Relaxed surfaces of Y2Al2C3 (R-3m)

Miller indices refer to the conventional cell with roughly a = 3.5 Å, c = 25.7 Å. A slab's termination, or an adsorbate's site, needn't be the most stable one. Unless it was free, the lattice is the bulk crystal's, which may come from another functional.

A (0001) slab (4 Al, 6 C and 4 Y atoms), relaxed in r2SCAN:
14
Lattice="3.5168 0 0 -1.7584 3.0456 0 0 0 31.8644" pbc="T T F"
Al 0 0 7.668
C 1.758 1.015 8.066
Y 0 2.03 9.993
C 0 0 11.37
Y 1.758 1.015 12.749
C 0 2.03 14.637
Al 0 0 15.094
Al 0 2.03 16.77
C 0 0 17.228
Y 1.758 1.015 19.115
C 0 2.03 20.495
Y 0 0 21.872
C 1.758 1.015 23.798
Al 0 2.03 24.196

A (01-18) slab (10 Al, 15 C and 10 Y atoms), relaxed in r2SCAN with the first 14 atoms held:
35
Lattice="3.5168 0 0 0 12.212 0 0 0 26.6294" pbc="T T F"
C 1.758 6.457 11.702
Al 0 5.44 12.156
Y 0 8.542 12.199
C 1.758 10.246 12.357
Y 0 11.95 12.515
Al 0 2.839 12.558
C 1.758 1.822 13.012
C 0 4.432 13.977
Al 1.758 3.415 14.43
Y 1.758 6.516 14.473
C 0 8.22 14.632
Al 1.758 0.813 14.833
Y 1.758 9.924 14.79
C 0 12.009 15.286
Y 0 0.712 7.606
C 1.758 2.274 7.843
Y 0 3.936 8.019
Al 0 6.937 8.287
C 1.758 5.931 8.479
C 0 8.452 9.56
C 0 0.078 9.863
Y 1.758 10.514 9.9
Al 1.758 7.518 9.993
Y 1.758 1.774 10.25
Al 1.758 4.886 10.316
C 0 3.864 10.681
C 1.758 2.43 16.216
Y 0 4.457 16.743
Al 0 1.398 16.83
C 1.758 6.1 16.806
Al 0 10.899 17.009
Y 0 7.893 17.146
C 1.758 9.908 17.353
C 0 0.176 18.391
Al 1.758 11.677 18.659

A (0 1 -1 11) slab (12 Al, 18 C and 12 Y atoms), relaxed in r2SCAN:
42
Lattice="3.5168 0 0 1.7584 14.418 0 0 0 26.8721" pbc="T T F"
Al 3.517 2.136 8.022
C 1.758 1.397 8.157
Y 3.517 8.408 8.183
C 1.758 9.87 8.676
Y 3.517 11.531 9.157
Al 1.758 0.013 9.534
C 3.517 3.657 9.55
Al 1.758 2.639 9.766
C 1.758 13.309 9.947
Y 1.758 5.576 10.048
C 3.517 7.4 10.297
Y 1.758 8.984 10.946
C 1.758 1.316 11.4
Al 3.517 0.249 11.574
Al 1.758 12.056 11.565
C 3.517 11.002 11.779
Y 3.517 3.291 12.072
C 1.758 5.032 12.404
Y 3.517 6.631 12.859
C 1.758 13.379 13.249
Al 3.517 9.698 13.381
Al 3.517 12.326 13.491
C 1.758 8.645 13.624
Y 1.758 0.975 14.013
C 3.517 2.574 14.468
Y 1.758 4.315 14.8
C 3.517 11.022 15.093
Al 1.758 7.357 15.298
Al 1.758 9.968 15.307
C 3.517 6.289 15.472
Y 1.758 13.04 15.926
C 1.758 0.206 16.575
Y 3.517 2.03 16.824
C 1.758 8.715 16.925
Al 3.517 4.967 17.106
C 1.758 3.949 17.323
Al 3.517 7.593 17.338
Y 3.517 10.493 17.716
C 1.758 12.154 18.196
C 3.517 6.209 18.715
Y 3.517 13.616 18.689
Al 1.758 5.47 18.851
